Relaxed structures from a DFT study of interstitial H in amorphous In-Ga-Zn oxide (In:Ga:Zn = 2:1:1)

They can include metastable forms and reference structures, such as a clean host or a free molecule. Learned potentials proposed many of the starting structures, and made any amorphous part.

A periodic cell (Ga18HIn36O99Zn18, charge +1), relaxed in r2SCAN:
172
Lattice="13.1053 0 0 0 13.1053 0 0 0 13.1053" pbc="T T T"
O 4.864 11.386 0.071
O 2.198 2.108 0.178
O 9.017 4.12 0.258
O 2.325 5.485 0.288
O 10.455 6.591 0.353
In 2.776 11.043 0.425
O 12.361 0.998 0.52
H 8.883 3.183 0.505
In 11.186 4.563 0.5
Zn 11.962 11.816 0.467
In 8.547 13.003 0.503
O 6.476 0.506 0.579
Ga 1.079 0.696 0.62
In 4.398 5.579 0.84
In 8.024 6.222 0.917
Ga 9.03 9.725 0.889
In 5.843 2.435 1.142
O 7.819 8.32 1.113
O 1.811 9.329 1.187
In 1.026 6.885 1.295
O 10.322 12.367 1.481
O 4.867 8.677 1.565
O 12.655 5.452 1.717
O 8.866 1.511 1.902
O 6.206 5.803 1.921
In 10.93 1.3 2.039
In 5.41 12.199 2.027
O 12.641 11.226 2.123
In 2.65 2.581 2.223
O 4.425 1.328 2.272
Ga 0.402 9.691 2.334
O 1.602 0.351 2.371
O 10.914 3.44 2.387
O 12.654 8.093 2.374
O 3.534 11.21 2.433
In 10.661 7.595 2.544
O 9.861 9.571 2.544
O 6.956 10.837 2.525
O 7.054 3.195 2.633
O 3.921 4.25 2.55
O 0.623 2.85 2.738
O 2.552 7.068 2.691
O 9.199 6.004 2.799
In 6.548 8.802 2.788
In 3.254 9.014 2.893
In 9.049 3.847 3.238
In 10.864 11.343 3.299
Zn 7.694 1.373 3.447
In 12.668 4.391 3.492
O 6.3 0.156 3.704
Zn 3.099 5.606 3.722
Zn 2.275 12.027 3.68
In 5.857 4.525 3.758
O 11.608 0.529 3.851
O 1.465 9.88 3.913
In 0.497 1.17 4.053
Ga 4.64 1.22 4.178
Zn 7.548 11.677 4.179
O 2.73 2.075 4.368
O 4.747 9.145 4.364
O 6.922 7.707 4.483
O 9.357 12.025 4.558
O 8.973 2.139 4.733
O 10.33 7.836 4.724
O 7.825 4.673 4.85
O 4.686 5.847 4.811
O 3.903 12.718 4.828
O 5.448 2.677 5.008
O 1.681 5.038 4.974
O 11.491 5.038 5.034
In 8.579 6.647 4.984
O 11.932 10.476 5.045
Zn 10.122 0.589 5.198
O 1.107 12.63 5.234
Ga 0.346 9.38 5.319
Ga 5.098 7.563 5.371
Zn 4.711 10.874 5.367
O 0.211 2.728 5.557
Ga 2.011 3.281 5.566
O 0.319 7.518 5.585
O 6.577 11.051 5.727
Zn 10.394 9.548 5.774
O 3.129 7.744 6.108
Ga 1.822 6.483 6.184
In 11.517 6.825 6.298
In 8.113 3.216 6.387
In 11.96 3.798 6.682
In 2.803 12.874 6.666
In 12.814 12.105 6.81
O 10.951 0.14 6.94
Zn 4.865 2.542 6.871
O 9.486 6.391 6.916
O 3.517 10.929 6.859
O 5.808 7.347 7.033
O 0.73 10.187 6.957
O 2.894 2.914 7.073
O 10.04 3.216 7.226
O 9.309 10.311 7.152
Ga 7.503 10.7 7.19
O 11.207 8.597 7.407
O 6.83 2.024 7.522
In 2.565 9.21 7.498
O 1.097 0.355 7.8
O 4.417 0.645 7.791
O 2.092 5.435 7.841
Zn 6.272 0.213 7.891
O 12.303 5.532 7.887
Zn 5.764 5.678 7.884
O 7.477 4.65 7.955
Zn 10.674 1.709 8.17
O 7.744 12.238 8.25
O 0.99 7.927 8.324
O 4.918 3.991 8.37
Ga 8.916 5.65 8.491
Zn 5.509 8.476 8.547
In 9.986 12.004 8.481
O 12.403 2.756 8.609
O 7.07 9.571 8.563
Ga 3.056 3.963 8.665
In 9.54 8.733 8.773
In 12.616 9.321 8.817
O 12.066 11.407 8.75
Ga 0.753 6.226 8.854
Ga 0.763 1.666 9.034
Zn 6.598 3.216 9.11
O 3.824 9.177 9.138
O 8.341 7.188 9.414
Zn 3.489 0.62 9.531
O 10.009 0.756 9.673
O 2.339 2.439 9.657
O 5.57 6.718 9.711
O 9.763 4.809 9.891
O 9.354 10.557 9.945
O 2.508 12.066 9.925
In 11.716 4.287 9.958
O 11.211 8.255 10.092
Ga 3.654 10.663 10.176
In 7.273 10.837 10.286
O 5.272 11.492 10.323
O 0.232 5.427 10.407
O 3.307 4.684 10.535
O 0.685 9.852 10.533
O 0.109 0.89 10.556
O 7.633 2.796 10.624
O 2.392 7.138 10.61
Ga 8.531 1.21 10.732
In 0.472 11.932 10.662
Ga 4.075 6.403 10.75
Ga 7.067 7.229 10.78
O 4.48 1.317 11.033
O 7.469 12.867 11.041
O 6.696 8.979 11.309
Zn 8.524 4.362 11.38
Ga 1.672 8.605 11.433
Zn 10.152 10.853 11.649
In 11.494 1.216 11.67
In 3.349 2.903 11.725
Zn 1.574 5.621 11.698
O 11.657 12.067 11.718
O 3.208 9.699 11.833
O 11.585 3.417 11.872
In 5.547 12.92 11.868
O 7.644 5.991 11.969
In 11.446 7.851 12.082
O 9.513 1.262 12.31
O 4.776 6.943 12.359
O 0.412 7.633 12.464
In 5.186 9.033 12.711
O 1.304 12.233 12.748
O 8.439 11.055 12.839
O 4.87 3.679 12.978
O 10.62 9.505 12.961

A periodic cell (Ga18HIn36O99Zn18, charge +1), relaxed in HSE06:
172
Lattice="13.1053 0 0 0 13.1053 0 0 0 13.1053" pbc="T T T"
O 4.844 11.409 0.091
O 2.183 2.129 0.202
O 9.02 4.131 0.235
O 2.348 5.521 0.274
O 10.48 6.595 0.34
In 2.781 11.037 0.444
O 12.36 1.007 0.534
H 8.887 3.2 0.486
In 11.178 4.575 0.475
Zn 11.947 11.833 0.498
In 8.561 13.027 0.532
O 6.488 0.5 0.585
Ga 1.078 0.708 0.648
In 4.411 5.531 0.811
In 8.006 6.228 0.902
Ga 9.01 9.729 0.884
In 5.825 2.405 1.149
O 7.815 8.315 1.128
O 1.802 9.345 1.199
In 1.03 6.883 1.278
O 10.323 12.394 1.513
O 12.703 5.404 1.645
O 4.855 8.695 1.56
O 8.883 1.539 1.908
O 6.204 5.775 1.891
In 5.409 12.177 2.03
In 10.939 1.313 2.061
O 12.612 11.192 2.136
In 2.638 2.583 2.248
O 4.405 1.327 2.27
O 12.626 8.072 2.335
Ga 0.386 9.666 2.344
O 1.578 0.366 2.4
O 10.898 3.461 2.361
O 3.529 11.209 2.447
O 3.909 4.25 2.536
In 10.631 7.615 2.538
O 9.849 9.576 2.533
O 6.934 10.819 2.542
O 7.037 3.189 2.615
O 2.489 7.094 2.722
O 0.627 2.86 2.797
O 9.197 6 2.768
In 6.527 8.797 2.784
In 3.239 9.013 2.893
In 9.025 3.835 3.199
In 10.849 11.328 3.307
In 12.637 4.408 3.434
Zn 7.69 1.38 3.454
O 6.294 0.154 3.681
In 5.845 4.511 3.741
Zn 3.097 5.619 3.701
Zn 2.268 12.039 3.689
O 11.62 0.568 3.861
O 1.444 9.861 3.916
In 0.498 1.181 4.098
Ga 4.63 1.215 4.169
Zn 7.535 11.671 4.188
O 2.732 2.074 4.377
O 4.731 9.126 4.356
O 6.927 7.709 4.468
O 9.349 12.048 4.533
O 8.973 2.154 4.723
O 10.32 7.811 4.712
O 7.825 4.668 4.818
O 4.699 5.858 4.769
O 3.902 12.723 4.837
O 5.433 2.678 4.981
O 1.716 5.032 4.987
O 11.551 5.025 5.025
In 8.572 6.636 4.956
O 11.907 10.431 5.024
Zn 10.131 0.594 5.195
Ga 0.331 9.374 5.323
O 1.101 12.633 5.262
Ga 5.101 7.557 5.363
Zn 4.706 10.857 5.373
O 0.248 2.688 5.636
Ga 2.023 3.282 5.577
O 0.318 7.516 5.62
O 6.573 11.033 5.733
Zn 10.401 9.512 5.804
O 3.125 7.735 6.132
Ga 1.829 6.471 6.183
In 11.514 6.807 6.282
In 8.156 3.246 6.374
In 11.981 3.79 6.675
In 2.815 12.866 6.669
O 3.48 10.916 6.837
O 10.966 0.124 6.936
Zn 4.877 2.567 6.858
O 9.497 6.331 6.862
In 12.835 12.114 6.851
O 5.794 7.353 7.027
O 0.71 10.178 6.959
O 2.925 2.936 7.077
O 10.073 3.188 7.198
O 9.297 10.273 7.174
Ga 7.502 10.694 7.196
O 11.201 8.554 7.432
O 6.841 2.061 7.474
In 2.542 9.203 7.496
Zn 6.304 0.246 7.837
O 1.124 0.345 7.824
O 4.429 0.633 7.787
O 7.503 4.666 7.945
O 2.083 5.433 7.852
O 12.301 5.521 7.867
Zn 5.787 5.691 7.896
Zn 10.702 1.692 8.168
O 7.77 12.259 8.192
O 4.929 4.008 8.383
O 0.985 7.936 8.372
Ga 8.936 5.675 8.472
Zn 5.479 8.483 8.537
In 9.974 12.002 8.466
O 12.411 2.753 8.627
O 7.01 9.614 8.577
Ga 3.067 3.965 8.672
O 12.032 11.383 8.729
Ga 0.726 6.219 8.833
In 9.573 8.759 8.815
In 12.616 9.329 8.824
Ga 0.77 1.659 9.049
Zn 6.628 3.224 9.082
O 3.797 9.202 9.127
O 8.351 7.218 9.383
Zn 3.509 0.616 9.531
O 10 0.742 9.655
O 2.341 2.442 9.662
O 5.578 6.733 9.718
O 9.79 4.843 9.869
In 11.723 4.276 9.962
O 9.326 10.578 9.95
O 2.512 12.073 9.96
O 11.22 8.306 10.127
Ga 3.646 10.663 10.19
In 7.25 10.838 10.29
O 0.221 5.436 10.398
O 5.261 11.474 10.366
O 0.7 9.872 10.532
O 0.097 0.875 10.558
O 7.669 2.794 10.593
O 3.315 4.672 10.554
O 2.427 7.144 10.63
Ga 8.533 1.192 10.721
In 0.503 11.937 10.725
Ga 4.093 6.387 10.76
Ga 7.084 7.248 10.766
O 7.439 12.872 11
O 4.458 1.292 11.068
O 6.698 8.982 11.332
Zn 8.539 4.37 11.355
Ga 1.679 8.608 11.418
In 11.5 1.208 11.686
In 3.344 2.882 11.734
Zn 1.588 5.63 11.676
Zn 10.145 10.871 11.653
O 11.673 12.064 11.74
O 3.212 9.695 11.847
O 11.569 3.408 11.864
O 7.677 6.015 11.949
In 5.551 12.912 11.884
In 11.462 7.873 12.104
O 9.517 1.225 12.292
O 4.805 6.918 12.362
O 0.42 7.654 12.46
In 5.167 9.003 12.706
O 1.326 12.249 12.783
O 8.443 11.091 12.869
O 4.872 3.641 12.976
O 10.583 9.501 12.95

A periodic cell (Ga18HIn36O99Zn18, charge -1), relaxed in r2SCAN:
172
Lattice="13.1053 0 0 0 13.1053 0 0 0 13.1053" pbc="T T T"
O 2.011 2.058 0.134
O 4.9 11.248 0.079
O 4.303 3.644 0.229
O 10.567 6.72 0.277
O 9.003 4.357 0.437
O 2.142 5.468 0.431
In 2.817 11.031 0.439
Zn 11.88 11.744 0.446
In 11.122 4.631 0.474
In 8.542 13.01 0.532
O 12.316 0.905 0.552
O 6.478 0.287 0.672
Ga 1.034 0.609 0.668
In 7.992 6.25 0.827
Ga 9.122 9.682 0.837
In 5.919 2.438 0.893
In 4.25 5.678 1.024
O 7.812 8.348 0.997
O 1.891 9.339 1.251
In 1 6.931 1.425
O 10.275 12.322 1.525
O 4.962 8.674 1.63
O 12.449 5.629 1.881
O 6.2 5.835 1.92
O 8.864 1.503 1.999
In 2.734 2.783 2.023
In 10.92 1.257 2.094
O 12.619 11.218 2.1
In 5.476 12.095 2.054
O 4.421 1.438 2.169
O 10.934 3.395 2.345
O 1.566 0.222 2.384
Ga 0.494 9.773 2.367
In 10.803 7.475 2.496
O 12.758 8.18 2.502
O 9.923 9.455 2.486
O 3.587 11.204 2.46
O 6.898 3.113 2.616
In 8.878 3.805 2.604
O 2.721 7.076 2.649
O 0.677 2.897 2.653
O 9.214 6.044 2.728
O 7.01 10.785 2.681
O 3.844 4.412 2.755
In 6.686 8.736 2.793
In 3.356 9.041 2.956
In 10.858 11.245 3.284
Zn 7.607 1.425 3.52
In 12.583 4.301 3.486
O 6.248 0.138 3.691
Zn 2.295 12.016 3.715
In 5.84 4.506 3.756
O 11.65 0.497 3.882
In 0.563 1.2 3.993
Zn 3.109 5.758 3.958
O 1.541 9.928 3.96
Ga 4.566 1.282 4.051
O 2.703 2.117 4.278
Zn 7.546 11.772 4.267
O 4.848 9.219 4.463
O 7.064 7.752 4.555
O 9.398 11.807 4.649
O 7.91 4.569 4.671
O 10.4 7.779 4.692
O 3.881 12.782 4.806
O 8.908 1.861 4.857
O 4.817 5.907 4.876
In 8.694 6.507 4.876
O 5.393 2.675 4.974
O 11.951 10.449 5.033
O 11.545 5.024 5.084
Zn 10.133 0.445 5.216
O 1.741 5.108 5.16
Ga 0.349 9.36 5.299
O 1.12 12.674 5.261
Ga 5.238 7.609 5.41
Zn 4.752 10.994 5.367
O 0.24 2.762 5.494
Ga 2.058 3.307 5.536
O 0.339 7.521 5.541
Zn 10.371 9.505 5.705
O 6.529 11.543 5.978
O 3.155 7.758 6.108
In 8.21 3.203 6.275
In 11.568 6.797 6.302
Ga 1.793 6.56 6.384
In 12.034 3.79 6.717
In 2.818 12.979 6.662
Zn 4.9 2.502 6.843
In 12.845 12.107 6.803
O 9.533 6.364 6.91
O 0.756 10.173 6.945
O 3.54 11.018 6.853
O 10.981 0.092 6.966
O 2.9 2.85 7.059
O 5.829 7.354 7.102
O 9.276 10.185 7.135
Ga 7.526 10.716 7.236
O 10.092 3.237 7.256
O 6.883 1.989 7.388
O 11.27 8.598 7.354
In 2.632 9.28 7.426
Zn 6.385 0.126 7.486
O 1.098 0.342 7.831
O 4.488 0.623 7.777
O 7.5 4.636 7.854
O 12.389 5.518 7.935
Zn 5.769 5.646 7.873
O 2.17 5.398 7.971
Zn 10.669 1.692 8.167
O 1.062 7.819 8.168
O 7.853 12.242 8.302
O 4.96 3.937 8.359
Ga 8.93 5.604 8.475
In 10.026 11.957 8.496
O 12.429 2.74 8.645
Zn 5.442 8.453 8.604
O 6.928 9.63 8.551
Ga 3.105 3.894 8.676
In 9.623 8.662 8.727
In 12.706 9.28 8.736
O 12.1 11.358 8.743
Zn 6.701 3.145 8.981
Ga 0.87 6.213 9.006
Ga 0.783 1.64 9.073
O 3.755 9.174 9.151
O 8.316 7.195 9.327
Zn 3.627 0.559 9.537
O 10.077 0.708 9.681
O 2.387 2.379 9.659
O 5.506 6.688 9.735
In 11.677 4.308 9.947
O 9.353 10.467 9.92
O 2.521 12.064 9.944
O 9.734 4.862 9.953
O 11.306 8.211 10.018
Ga 3.647 10.652 10.205
In 7.268 10.836 10.263
O 7.812 2.772 10.438
O 5.259 11.484 10.356
O 0.167 5.458 10.51
O 0.738 9.803 10.468
O 0.14 0.873 10.598
O 3.309 4.619 10.567
O 2.325 7.059 10.577
Ga 8.572 1.149 10.717
Ga 7.069 7.207 10.704
In 0.484 11.901 10.666
Ga 4.037 6.324 10.8
O 4.459 1.255 11.141
O 7.489 12.831 11.07
O 6.664 8.94 11.265
Ga 1.718 8.584 11.428
Zn 8.472 4.235 11.564
Zn 10.123 10.899 11.607
In 11.518 1.224 11.696
In 3.239 2.826 11.738
O 11.667 12.055 11.687
Zn 1.481 5.637 11.828
O 3.218 9.66 11.84
O 11.561 3.426 11.879
O 7.534 5.943 11.894
In 5.578 12.861 11.929
In 11.547 7.924 12.021
O 9.535 1.192 12.305
O 4.59 6.943 12.438
O 0.479 7.69 12.526
H 6.958 2.791 12.644
In 5.227 8.99 12.749
O 8.478 11.03 12.838
O 1.309 12.163 12.755
O 10.735 9.59 12.915

A periodic cell (Ga18HIn36O99Zn18, charge -1), relaxed in HSE06:
172
Lattice="13.1053 0 0 0 13.1053 0 0 0 13.1053" pbc="T T T"
O 4.509 3.65 0.026
O 4.884 11.227 0.085
O 2.052 2.116 0.196
O 2.285 5.582 0.348
O 10.564 6.747 0.318
O 9.019 4.384 0.399
In 11.131 4.653 0.441
In 2.807 11.012 0.445
Zn 11.866 11.771 0.489
O 12.334 0.948 0.574
In 8.55 13.065 0.575
O 6.474 0.219 0.704
Ga 1.052 0.655 0.699
In 8.024 6.279 0.791
In 5.928 2.378 0.892
In 4.379 5.571 0.869
Ga 9.073 9.732 0.856
O 7.812 8.357 1.019
O 1.85 9.348 1.246
In 1.024 6.929 1.353
O 4.912 8.643 1.611
O 10.283 12.377 1.565
O 12.61 5.497 1.694
O 6.243 5.81 1.873
O 8.887 1.543 2.034
In 10.941 1.293 2.121
In 2.697 2.701 2.149
O 12.607 11.188 2.119
In 5.479 12.027 2.059
O 4.422 1.447 2.179
O 10.917 3.432 2.321
O 1.552 0.276 2.428
O 12.688 8.125 2.416
Ga 0.447 9.714 2.381
In 8.855 3.815 2.519
In 10.709 7.571 2.499
O 9.88 9.517 2.499
O 3.568 11.193 2.456
O 6.895 3.11 2.595
O 3.867 4.379 2.625
O 9.221 6.048 2.715
O 6.975 10.723 2.703
O 0.657 2.872 2.765
O 2.498 7.153 2.801
In 6.627 8.689 2.778
In 3.313 9.032 2.947
In 10.859 11.263 3.303
In 12.57 4.356 3.398
Zn 7.592 1.447 3.549
O 6.253 0.112 3.665
In 5.841 4.485 3.732
Zn 2.277 12.017 3.714
Zn 3.112 5.706 3.816
O 11.633 0.522 3.904
O 1.498 9.916 3.957
In 0.53 1.188 4.077
Ga 4.596 1.235 4.058
O 2.723 2.093 4.315
Zn 7.537 11.731 4.269
O 4.814 9.171 4.436
O 7.034 7.696 4.513
O 7.903 4.544 4.652
O 10.366 7.772 4.692
O 9.39 11.793 4.651
O 4.783 5.887 4.796
O 3.879 12.75 4.811
O 8.842 1.789 4.94
In 8.671 6.483 4.85
O 5.398 2.657 4.954
O 11.926 10.382 5.002
O 1.775 5.05 5.082
O 11.645 5.029 5.057
Zn 10.118 0.419 5.245
Ga 0.345 9.364 5.326
O 1.106 12.655 5.298
Ga 5.207 7.571 5.382
Zn 4.735 10.929 5.383
O 0.283 2.674 5.634
Ga 2.059 3.277 5.564
O 0.357 7.521 5.63
Zn 10.367 9.494 5.745
O 6.516 11.478 5.961
O 3.157 7.737 6.157
In 8.217 3.211 6.281
Ga 1.847 6.485 6.267
In 11.551 6.8 6.283
In 12.035 3.785 6.694
In 2.828 12.914 6.667
Zn 4.903 2.527 6.841
O 9.544 6.276 6.836
O 3.478 10.947 6.825
In 12.869 12.126 6.883
O 11 0.083 6.984
O 0.716 10.179 6.966
O 2.942 2.904 7.078
O 5.827 7.35 7.06
O 10.115 3.212 7.214
O 9.282 10.205 7.171
Ga 7.53 10.723 7.236
O 6.856 2.022 7.393
O 11.231 8.559 7.403
Zn 6.379 0.157 7.511
In 2.562 9.229 7.473
O 4.469 0.596 7.774
O 1.141 0.344 7.861
O 7.526 4.642 7.857
O 2.13 5.425 7.913
O 12.355 5.518 7.9
Zn 5.81 5.664 7.887
Zn 10.694 1.694 8.171
O 1.013 7.911 8.341
O 7.842 12.258 8.275
O 4.965 3.975 8.377
Ga 8.957 5.625 8.446
Zn 5.439 8.468 8.549
In 10.008 11.983 8.505
O 6.929 9.646 8.555
O 12.436 2.747 8.653
Ga 3.108 3.938 8.681
In 9.612 8.717 8.785
In 12.649 9.314 8.799
O 12.062 11.366 8.759
Ga 0.785 6.214 8.906
Zn 6.707 3.17 8.989
Ga 0.793 1.654 9.084
O 3.77 9.201 9.133
O 8.329 7.213 9.291
Zn 3.623 0.547 9.543
O 10.049 0.724 9.675
O 2.386 2.409 9.671
O 5.539 6.72 9.705
O 9.776 4.881 9.91
O 9.328 10.523 9.945
In 11.701 4.297 9.951
O 2.516 12.054 9.961
O 11.255 8.282 10.093
Ga 3.646 10.649 10.215
In 7.245 10.858 10.251
O 7.818 2.794 10.449
O 5.25 11.483 10.379
O 0.209 5.435 10.451
O 0.697 9.852 10.532
O 0.132 0.881 10.602
O 3.307 4.649 10.553
O 2.396 7.106 10.605
Ga 8.56 1.164 10.733
Ga 7.082 7.247 10.685
In 0.513 11.929 10.741
Ga 4.076 6.352 10.773
O 7.456 12.855 11.037
O 4.418 1.205 11.176
O 6.687 8.97 11.282
Ga 1.702 8.596 11.406
Zn 8.51 4.281 11.511
Zn 10.107 10.946 11.636
In 11.526 1.228 11.721
In 3.255 2.823 11.73
Zn 1.56 5.644 11.745
O 11.682 12.078 11.728
O 3.21 9.663 11.843
O 11.546 3.426 11.865
O 7.607 5.997 11.86
In 5.582 12.846 11.952
In 11.534 7.976 12.081
O 9.546 1.169 12.303
O 4.736 6.933 12.381
O 0.46 7.695 12.491
H 7.094 2.563 12.717
In 5.216 8.992 12.737
O 1.356 12.223 12.79
O 10.687 9.622 12.944
O 8.472 11.1 12.881

A periodic cell (Ga18HIn36O99Zn18, charge +1), relaxed in r2SCAN:
172
Lattice="13.1053 0 0 0 13.1053 0 0 0 13.1053" pbc="T T T"
O 4.89 11.363 0.053
O 2.176 2.094 0.169
O 2.33 5.461 0.307
O 8.994 4.241 0.424
O 10.497 6.716 0.398
In 2.799 11.024 0.419
O 12.38 0.991 0.517
In 11.09 4.599 0.515
Zn 11.834 11.695 0.471
In 8.546 12.976 0.479
O 6.508 0.481 0.583
Ga 1.083 0.653 0.631
In 4.414 5.566 0.817
In 8.091 6.19 0.874
Ga 9.05 9.73 0.915
H 8.92 2.394 0.992
In 5.829 2.389 1.149
O 7.874 8.294 1.107
O 1.812 9.333 1.198
In 1.025 6.877 1.3
O 4.885 8.676 1.551
O 10.268 12.444 1.556
O 8.942 1.734 1.722
O 12.648 5.44 1.679
O 6.223 5.838 1.896
In 5.441 12.134 2.005
In 11.021 1.327 2.051
O 12.607 11.219 2.121
O 4.371 1.301 2.231
In 2.633 2.62 2.183
Ga 0.401 9.695 2.337
O 1.573 0.319 2.392
O 12.674 8.089 2.398
O 3.548 11.197 2.423
O 10.953 3.432 2.452
O 3.931 4.263 2.55
O 7.002 10.785 2.492
In 10.671 7.605 2.554
O 9.881 9.589 2.567
O 6.985 3.157 2.668
O 2.55 7.069 2.697
O 0.631 2.852 2.774
O 9.234 6.005 2.848
In 6.575 8.745 2.768
In 3.268 9.007 2.882
In 8.999 3.811 3.086
In 10.871 11.358 3.344
In 12.658 4.415 3.471
O 6.26 0.089 3.665
In 5.884 4.637 3.693
Zn 3.089 5.603 3.724
Zn 2.235 11.971 3.675
O 11.603 0.536 3.877
O 1.471 9.897 3.915
Zn 7.195 1.665 4.049
In 0.508 1.164 4.083
Ga 4.483 1.15 4.13
Zn 7.57 11.689 4.128
O 2.739 2.079 4.342
O 4.76 9.117 4.354
O 6.919 7.626 4.455
O 9.361 11.996 4.607
O 8.919 2.128 4.736
O 10.35 7.84 4.743
O 7.818 4.644 4.813
O 4.671 5.817 4.836
O 3.844 12.654 4.831
O 5.509 2.508 4.948
O 1.691 5.029 4.986
In 8.618 6.61 4.962
O 11.578 5.048 5.074
O 11.947 10.48 5.074
Zn 10.079 0.595 5.196
Ga 0.363 9.383 5.331
O 1.097 12.616 5.252
Ga 5.104 7.544 5.371
Zn 4.726 10.845 5.363
O 0.267 2.677 5.623
Ga 2.038 3.278 5.57
O 0.339 7.526 5.598
O 6.597 11.031 5.678
Zn 10.402 9.538 5.782
O 3.143 7.727 6.119
Ga 1.829 6.472 6.198
In 11.538 6.821 6.319
In 8.221 3.31 6.431
In 12.043 3.811 6.712
In 2.803 12.816 6.7
Zn 4.93 2.521 6.848
In 12.807 12.103 6.812
O 10.953 0.145 6.925
O 9.515 6.319 6.905
O 3.561 10.892 6.883
O 2.986 2.929 7.038
O 5.827 7.34 7.024
O 0.755 10.188 6.97
O 10.122 3.221 7.235
O 9.313 10.3 7.154
Ga 7.509 10.702 7.153
O 11.216 8.586 7.428
O 6.884 2.058 7.488
In 2.573 9.186 7.509
O 1.106 0.346 7.808
O 4.445 0.63 7.774
Zn 6.308 0.244 7.864
O 2.106 5.415 7.851
O 12.328 5.543 7.925
Zn 5.79 5.676 7.884
O 7.516 4.671 7.983
Zn 10.732 1.699 8.171
O 7.757 12.246 8.208
O 0.996 7.916 8.334
O 4.965 3.98 8.369
Ga 8.957 5.666 8.535
Zn 5.504 8.474 8.53
O 7.043 9.592 8.529
In 9.982 12.012 8.457
O 12.435 2.757 8.638
Ga 3.102 3.948 8.653
O 12.058 11.403 8.743
In 9.559 8.758 8.784
In 12.632 9.327 8.822
Ga 0.789 6.215 8.892
Ga 0.785 1.654 9.048
Zn 6.647 3.227 9.12
O 3.821 9.15 9.158
O 8.351 7.22 9.39
Zn 3.524 0.605 9.52
O 10.015 0.75 9.65
O 2.375 2.423 9.633
O 5.568 6.721 9.692
O 9.332 10.576 9.929
O 2.512 12.06 9.901
In 11.71 4.285 9.989
O 9.761 4.822 9.953
O 11.211 8.331 10.14
Ga 3.652 10.655 10.166
In 7.25 10.835 10.247
O 5.26 11.5 10.306
O 0.248 5.399 10.431
O 3.331 4.664 10.53
O 0.708 9.852 10.532
O 0.13 0.887 10.572
O 7.663 2.79 10.64
O 2.384 7.106 10.593
Ga 8.541 1.195 10.711
Ga 4.079 6.389 10.729
In 0.488 11.931 10.687
Ga 7.075 7.223 10.754
O 4.486 1.302 11.04
O 7.473 12.85 11.024
O 6.698 8.976 11.283
Ga 1.697 8.593 11.417
Zn 8.558 4.306 11.538
Zn 10.142 10.859 11.611
In 11.512 1.218 11.684
In 3.345 2.883 11.72
Zn 1.581 5.6 11.722
O 11.659 12.07 11.725
O 3.222 9.686 11.828
O 11.542 3.41 11.896
O 7.607 5.979 11.933
In 5.559 12.908 11.863
In 11.49 7.94 12.127
O 9.52 1.196 12.283
O 4.747 6.94 12.346
O 0.446 7.646 12.471
In 5.201 9.015 12.694
O 1.353 12.225 12.733
O 8.456 11.031 12.839
O 4.858 3.647 12.994
O 10.715 9.636 13.021
